Relaxed point defects in Zr3GeN2 (P63/mmc)

Each is one defect in a periodic cell, named by the atoms that it adds and removes. Nearby atoms may have rearranged, and its site needn't be the most stable one. Unless it was free, the lattice is the bulk crystal's, which may come from another functional.

One Zr vacancy (Ge18N36Zr53), relaxed in r2SCAN:
107
Lattice="-9.6985 0 0 4.8493 -8.3992 0 0 0 19.2279" pbc="T T T"
Zr 0 -5.6 0.033
Zr -1.617 -2.8 0.033
Zr 1.617 -2.8 0.033
Zr -4.849 -8.366 0.069
Zr -6.437 -5.616 0.069
Zr -3.261 -5.616 0.069
N -3.168 -7.503 1.277
N 0 -7.462 1.317
N 3.168 -7.503 1.277
N -1.631 -4.675 1.334
N 1.631 -4.675 1.334
N -4.849 -4.592 1.277
N -6.469 -1.869 1.317
N -3.229 -1.869 1.317
N 0 -1.849 1.334
Zr -1.657 -6.555 2.624
Zr 1.657 -6.555 2.624
Zr -6.426 -3.757 2.624
Zr -3.273 -3.757 2.624
Zr -8.083 -0.886 2.624
Zr -4.849 -0.933 2.645
Zr -1.615 -0.886 2.624
Zr 0 -3.733 2.663
Ge -4.849 -8.209 4.743
Ge -6.301 -5.695 4.743
Ge -3.398 -5.695 4.743
Ge -1.663 -8.372 4.784
Ge 1.663 -8.372 4.784
Ge 0 -5.641 4.791
Ge -4.849 -2.854 4.784
Ge -8.046 -2.779 4.791
Ge -1.653 -2.779 4.791
Zr 0 -3.733 6.944
Zr -4.849 -0.933 6.947
Zr -4.849 -6.533 7.015
Zr -1.627 -6.527 6.964
Zr 1.627 -6.527 6.964
Zr -6.466 -3.745 6.964
Zr -3.233 -3.745 6.964
Zr -8.093 -0.927 6.964
Zr -1.606 -0.927 6.964
N -3.221 -7.473 8.309
N 0 -7.466 8.287
N 3.221 -7.473 8.309
N -4.849 -4.652 8.309
N -1.608 -4.662 8.294
N 1.608 -4.662 8.294
N -6.466 -1.867 8.287
N -3.233 -1.867 8.287
N 0 -1.876 8.294
Zr -3.231 -5.599 9.605
Zr 0 -5.599 9.597
Zr 3.231 -5.599 9.605
Zr -4.849 -2.801 9.607
Zr -1.616 -2.8 9.597
Zr 1.616 -2.8 9.597
Zr -6.467 0.001 9.607
Zr -3.232 0.001 9.607
Zr 0 -0.002 9.605
N -4.849 -6.533 10.914
N -1.611 -6.534 10.913
N 1.611 -6.534 10.913
N -6.467 -3.728 10.913
N -3.231 -3.728 10.913
N 0 -3.733 10.912
N -8.078 -0.937 10.913
N -4.849 -0.933 10.914
N -1.62 -0.937 10.913
Zr -3.235 -7.465 12.245
Zr 3.235 -7.465 12.245
Zr -4.849 -4.668 12.245
Zr -1.619 -4.668 12.241
Zr 1.619 -4.668 12.241
Zr 0 -1.864 12.241
Zr 0 -7.465 12.256
Zr -6.467 -1.867 12.256
Zr -3.232 -1.867 12.256
Ge -4.849 -8.391 14.432
Ge -1.64 -8.386 14.424
Ge 1.64 -8.386 14.424
Ge -6.459 -5.603 14.432
Ge -3.24 -5.603 14.432
Ge 0 -5.574 14.426
Ge -4.849 -2.826 14.424
Ge -1.594 -2.813 14.426
Ge 1.594 -2.813 14.426
Zr -3.24 -7.462 16.616
Zr 0 -7.46 16.579
Zr 3.24 -7.462 16.616
Zr -4.849 -4.675 16.616
Zr -1.619 -4.668 16.61
Zr 1.619 -4.668 16.61
Zr -6.471 -1.87 16.579
Zr -3.227 -1.87 16.579
Zr 0 -1.863 16.61
N -4.849 -6.533 17.946
N -1.619 -6.531 17.944
N 1.619 -6.531 17.944
N -6.466 -3.736 17.944
N -3.233 -3.736 17.944
N -8.085 -0.932 17.944
N -4.849 -0.933 17.866
N -1.614 -0.932 17.944
N 0 -3.733 17.954
Zr -4.849 -2.768 19.201
Zr -6.439 -0.016 19.201
Zr -3.26 -0.016 19.201

One N vacancy (Ge18N35Zr54), relaxed in r2SCAN:
107
Lattice="-9.6985 0 0 4.8493 -8.3992 0 0 0 19.2279" pbc="T T T"
Zr -1.618 -8.398 -0.001
Zr 1.618 -8.398 -0.001
Zr -3.233 -5.6 0.003
Zr 0 -5.601 0.005
Zr 3.233 -5.6 0.003
Zr -8.081 -2.799 0.005
Zr -4.849 -2.802 -0.001
Zr -1.618 -2.799 0.005
Zr 0 0 0.003
N -3.231 -7.467 1.31
N 0 -7.467 1.311
N 3.231 -7.467 1.31
N -4.849 -4.664 1.31
N -1.616 -4.666 1.31
N 1.616 -4.666 1.31
N -6.465 -1.866 1.311
N -3.234 -1.866 1.311
N 0 -1.866 1.31
Zr -4.849 -6.533 2.635
Zr -1.618 -6.533 2.644
Zr 1.618 -6.533 2.644
Zr -6.465 -3.734 2.644
Zr -3.233 -3.734 2.644
Zr 0 -3.733 2.639
Zr -8.083 -0.932 2.644
Zr -4.849 -0.933 2.637
Zr -1.616 -0.932 2.644
Ge -4.849 -8.388 4.815
Ge -6.456 -5.605 4.815
Ge -3.242 -5.605 4.815
Ge 0 -5.59 4.809
Ge -4.849 -2.795 4.816
Ge -1.608 -2.804 4.809
Ge 1.608 -2.804 4.809
Ge -6.461 -0.002 4.816
Ge -3.237 -0.002 4.816
Zr -4.849 -6.533 7.011
Zr -1.629 -6.537 6.978
Zr 1.629 -6.537 6.978
Zr -6.456 -3.742 6.978
Zr -3.243 -3.742 6.978
Zr 0 -3.733 6.986
Zr -8.085 -0.92 6.978
Zr -4.849 -0.933 6.985
Zr -1.614 -0.92 6.978
N -3.22 -7.474 8.297
N 0 -7.465 8.308
N 3.22 -7.474 8.297
N -4.849 -4.651 8.297
N -1.611 -4.663 8.302
N 1.611 -4.663 8.302
N -6.466 -1.867 8.308
N -3.232 -1.867 8.308
N 0 -1.873 8.302
Zr -1.626 -8.393 9.621
Zr 1.626 -8.393 9.621
Zr -3.199 -5.58 9.58
Zr 0 -5.605 9.629
Zr 3.199 -5.58 9.58
Zr -8.077 -2.797 9.629
Zr -4.849 -2.811 9.621
Zr -1.621 -2.797 9.629
Zr 0 -0.039 9.58
N -1.602 -6.541 10.927
N 1.602 -6.541 10.927
N -6.466 -3.717 10.927
N -3.233 -3.717 10.927
N 0 -3.733 10.927
N -8.068 -0.941 10.927
N -4.849 -0.933 10.917
N -1.631 -0.941 10.927
Zr 0 -7.465 12.248
Zr -1.625 -4.671 12.248
Zr 1.625 -4.671 12.248
Zr -6.466 -1.867 12.248
Zr -3.232 -1.867 12.248
Zr 0 -1.856 12.248
Zr -3.196 -7.487 12.253
Zr 3.196 -7.487 12.253
Zr -4.849 -4.623 12.253
Ge -4.849 -8.366 14.423
Ge -1.624 -8.395 14.414
Ge 1.624 -8.395 14.414
Ge -6.437 -5.616 14.423
Ge -3.262 -5.616 14.423
Ge 0 -5.588 14.418
Ge -4.849 -2.809 14.414
Ge -1.607 -2.805 14.418
Ge 1.607 -2.805 14.418
Zr -3.231 -7.467 16.6
Zr 0 -7.466 16.592
Zr 3.231 -7.467 16.6
Zr -4.849 -4.665 16.6
Zr -1.618 -4.667 16.596
Zr 1.618 -4.667 16.596
Zr -6.465 -1.866 16.592
Zr -3.233 -1.866 16.592
Zr 0 -1.864 16.596
N -4.849 -6.533 17.922
N -1.613 -6.53 17.925
N 1.613 -6.53 17.925
N -6.47 -3.731 17.925
N -3.229 -3.731 17.925
N 0 -3.733 17.924
N -8.083 -0.937 17.925
N -4.849 -0.933 17.924
N -1.616 -0.937 17.925
